Relaxed crystal structures

LiAlH4 (I41/a), relaxed in rev-vdW-DF2:
{"group": "I4_1/a", "origin": 2, "cell": {"a": 4.562, "c": 10.287}, "sites": [["Li", "4a", 0, 0.25, 0.125], ["Al", "4b", 0, 0.25, 0.625], ["H", "16f", 0.1747, 0.0045, 0.2922]]}

NaAlH4 (I41/a), relaxed in rev-vdW-DF2:
{"group": "I4_1/a", "origin": 2, "cell": {"a": 4.964, "c": 11.075}, "sites": [["Na", "4a", 0, 0.25, 0.125], ["Al", "4b", 0, 0.25, 0.625], ["H", "16f", 0.2377, 0.3921, 0.5442]]}

SrMgH4 (Cmc21), relaxed in rev-vdW-DF2:
{"group": "Cmc2_1", "cell": {"a": 3.955, "b": 13.454, "c": 5.557}, "sites": [["Sr", "4a", 0.5, 0.3493, 0.46], ["Mg", "4a", 0, 0.4147, 0.0034], ["H", "4a", 0, 0.3329, 0.7265], ["H", "4a", 0, 0.2988, 0.2078], ["H", "4a", 0, 0.4609, 0.3475], ["H", "4a", 0.5, 0.4252, 0.034]]}

BaMgH4 (Cmcm), relaxed in rev-vdW-DF2:
{"group": "Cmcm", "cell": {"a": 4.158, "b": 13.58, "c": 5.664}, "sites": [["Ba", "4c", 0, 0.1358, 0.25], ["Mg", "4c", 0, 0.4024, 0.25], ["H", "4b", 0, 0.5, 0], ["H", "4c", 0, 0.9161, 0.25], ["H", "8f", 0, 0.3093, 0.0055]]}

BaCaH4 (Pmc21), relaxed in rev-vdW-DF2:
{"group": "Pmc2_1", "cell": {"a": 3.844, "b": 7.305, "c": 6.296}, "sites": [["Ba", "2a", 0, 0.8572, 0.24], ["Ca", "2b", 0.5, 0.6308, 0.7585], ["H", "2a", 0, 0.2034, 0.3362], ["H", "2a", 0, 0.4391, 0.9839], ["H", "2b", 0.5, 0.3449, 0.6239], ["H", "2b", 0.5, 0.0884, 0.0452]]}

BaSrH4 (Pmc21), relaxed in rev-vdW-DF2:
{"group": "Pmc2_1", "cell": {"a": 3.974, "b": 7.559, "c": 6.527}, "sites": [["Ba", "2a", 0, 0.8604, 0.24], ["Sr", "2b", 0.5, 0.6342, 0.7597], ["H", "2a", 0, 0.1907, 0.3453], ["H", "2a", 0, 0.435, 0.9791], ["H", "2b", 0.5, 0.333, 0.6354], ["H", "2b", 0.5, 0.0776, 0.0366]]}

RaBaH4 (Pmc21), relaxed in rev-vdW-DF2:
{"group": "Pmc2_1", "cell": {"a": 4.207, "b": 7.952, "c": 6.862}, "sites": [["Ra", "2a", 0, 0.8596, 0.24], ["Ba", "2b", 0.5, 0.6359, 0.7599], ["H", "2a", 0, 0.1847, 0.3472], ["H", "2a", 0, 0.4376, 0.9751], ["H", "2b", 0.5, 0.328, 0.6394], ["H", "2b", 0.5, 0.0727, 0.0323]]}

RaBaH4 (Pmc21), relaxed in r2SCAN:
{"group": "Pmc2_1", "cell": {"a": 4.234, "b": 8.001, "c": 6.924}, "sites": [["Ra", "2a", 0, 0.8605, 0.24], ["Ba", "2b", 0.5, 0.6354, 0.7608], ["H", "2a", 0, 0.1852, 0.3488], ["H", "2a", 0, 0.4359, 0.9759], ["H", "2b", 0.5, 0.3271, 0.64], ["H", "2b", 0.5, 0.0744, 0.0326]]}
